Relaxed structures from a DFT study of a free-standing (011) film of 8 cation layers cut from polar orthorhombic (Pca21) ZrO2; polar axis c, with 1 × (O replaced by NH) on each face per 38 Å² cell, faces named by its polarization as cut

They can include metastable forms, forms that only their symmetry keeps from distorting, and reference structures, such as a clean host or a free molecule. Many lattices were held, and may come from another functional. Learned potentials proposed many of the starting structures, and made any amorphous part.

A film (2 H, 2 N, 30 O and 16 Zr atoms), relaxed in r2SCAN+rVV10:
50
Lattice="5.2732 0 0 0 7.1749 0 0 0 28.9" pbc="T T F"
H 4.482 1.574 6.983
N 5.121 1.574 7.777
O 2.371 5.162 7.885
O 2.357 1.575 7.978
O 5.182 5.163 8.002
Zr 1.222 3.384 8.297
Zr 1.222 6.94 8.297
Zr 3.792 1.574 9.481
Zr 3.79 5.161 9.458
O 2.683 3.389 9.729
O 2.683 6.934 9.729
O 5.241 3.308 9.869
O 5.241 7.015 9.87
O 4.2 1.576 11.631
O 4.199 5.161 11.592
O 1.473 1.572 11.742
O 1.463 5.162 11.737
Zr 0.428 3.363 11.958
Zr 0.429 6.959 11.957
Zr 2.96 5.16 13.239
Zr 2.955 1.575 13.254
O 1.913 3.37 13.466
O 1.909 6.953 13.474
O 4.455 3.379 13.57
O 4.449 6.944 13.567
O 3.463 1.585 15.332
O 3.457 5.15 15.328
O 0.729 1.576 15.425
O 0.726 5.159 15.433
Zr 4.957 6.954 15.645
Zr 4.951 3.368 15.66
Zr 2.209 1.57 16.941
Zr 2.211 5.165 16.941
O 1.176 3.366 17.162
O 1.165 6.956 17.157
O 3.713 3.368 17.307
O 3.712 6.953 17.267
O 2.669 1.514 19.029
O 2.67 5.221 19.03
O 5.227 1.594 19.171
O 5.228 5.14 19.171
Zr 4.121 3.367 19.441
Zr 4.119 6.954 19.418
Zr 1.416 1.589 20.603
Zr 1.416 5.145 20.603
O 2.729 3.367 20.897
O 0.281 6.954 20.922
O 0.267 3.367 21.014
N 2.79 6.955 21.123
H 3.428 6.955 21.917

A film (2 H, 2 N, 30 O and 16 Zr atoms), relaxed in r2SCAN+rVV10:
50
Lattice="5.2732 0 0 0 7.1749 0 0 0 28.9" pbc="T T F"
H 3.188 5.154 6.993
N 2.434 5.154 7.68
O 2.419 1.567 7.91
O 5.218 1.566 7.952
O 5.232 5.155 8.042
Zr 1.254 3.34 8.289
Zr 1.254 6.968 8.289
Zr 3.834 1.567 9.446
Zr 3.824 5.154 9.474
O 2.653 3.381 9.727
O 2.653 6.927 9.726
O 5.201 3.335 9.86
O 5.201 6.972 9.861
O 4.163 1.567 11.6
O 4.168 5.152 11.608
O 1.436 1.564 11.736
O 1.432 5.154 11.736
Zr 0.399 3.356 11.949
Zr 0.4 6.95 11.948
Zr 2.931 1.567 13.239
Zr 2.925 5.152 13.243
O 1.885 3.359 13.46
O 1.882 6.947 13.468
O 4.429 3.355 13.561
O 4.422 6.949 13.558
O 3.443 1.576 15.322
O 3.443 5.141 15.321
O 0.712 1.566 15.419
O 0.712 5.149 15.418
Zr 4.937 3.357 15.648
Zr 4.943 6.945 15.633
Zr 2.196 1.56 16.933
Zr 2.196 5.155 16.933
O 1.152 6.945 17.147
O 1.163 3.358 17.152
O 3.701 3.358 17.298
O 3.7 6.944 17.258
O 2.661 1.503 19.02
O 2.661 5.212 19.021
O 5.22 1.584 19.16
O 5.22 5.129 19.161
Zr 4.113 3.357 19.43
Zr 4.111 6.944 19.407
Zr 1.409 1.579 20.594
Zr 1.408 5.135 20.594
O 2.723 3.357 20.887
O 0.273 6.944 20.912
O 0.26 3.357 21.004
N 2.783 6.945 21.114
H 3.422 6.944 21.907

A film (2 H, 2 N, 30 O and 16 Zr atoms), relaxed in r2SCAN+rVV10:
50
Lattice="5.2732 0 0 0 7.1749 0 0 0 28.9" pbc="T T F"
H 3.257 5.158 7.001
N 2.503 5.158 7.687
O 2.489 1.571 7.917
O 0.015 1.57 7.961
O 0.028 5.158 8.051
Zr 1.323 3.344 8.296
Zr 1.323 6.972 8.297
Zr 3.902 1.571 9.455
Zr 3.891 5.158 9.482
O 2.72 3.385 9.735
O 2.72 6.931 9.735
O 5.268 3.339 9.869
O 5.268 6.977 9.869
O 4.228 1.57 11.608
O 4.233 5.159 11.617
O 1.501 1.57 11.746
O 1.497 5.157 11.744
Zr 0.465 3.36 11.956
Zr 0.465 6.954 11.956
Zr 2.995 1.571 13.249
Zr 2.99 5.157 13.253
O 1.949 3.363 13.472
O 1.949 6.951 13.474
O 4.491 3.36 13.568
O 4.492 6.953 13.569
O 3.514 1.572 15.331
O 3.514 5.154 15.33
O 0.784 1.569 15.426
O 0.784 5.156 15.425
Zr 5.011 3.362 15.649
Zr 5.015 6.951 15.646
Zr 2.268 1.572 16.942
Zr 2.268 5.154 16.942
O 1.232 3.363 17.152
O 1.236 6.95 17.153
O 3.778 3.363 17.291
O 3.773 6.949 17.282
O 2.735 1.593 19.03
O 2.735 5.131 19.031
O 0.009 1.547 19.164
O 0.009 5.176 19.164
Zr 4.099 3.362 19.445
Zr 4.109 6.95 19.418
Zr 1.405 1.588 20.602
Zr 1.404 5.135 20.602
O 2.699 6.95 20.848
O 2.712 3.362 20.937
O 0.238 3.362 20.982
N 0.224 6.949 21.211
H 4.744 6.949 21.899
